Relaxed crystal structures

CuFeON(CN)5 (I4mm), relaxed in r2SCAN:
{"group": "I4mm", "cell": {"a": 7.081, "c": 10.927}, "sites": [["Cu", "2a", 0, 0, 0], ["Fe", "2a", 0, 0, 0.4812], ["C", "2a", 0, 0, 0.3046], ["C", "8c", 0.1908, 0.1908, 0.4713], ["O", "2a", 0, 0, 0.7344], ["N", "2a", 0, 0, 0.1988], ["N", "2a", 0, 0, 0.6313], ["N", "8c", 0.194, 0.194, 0.9749]]}
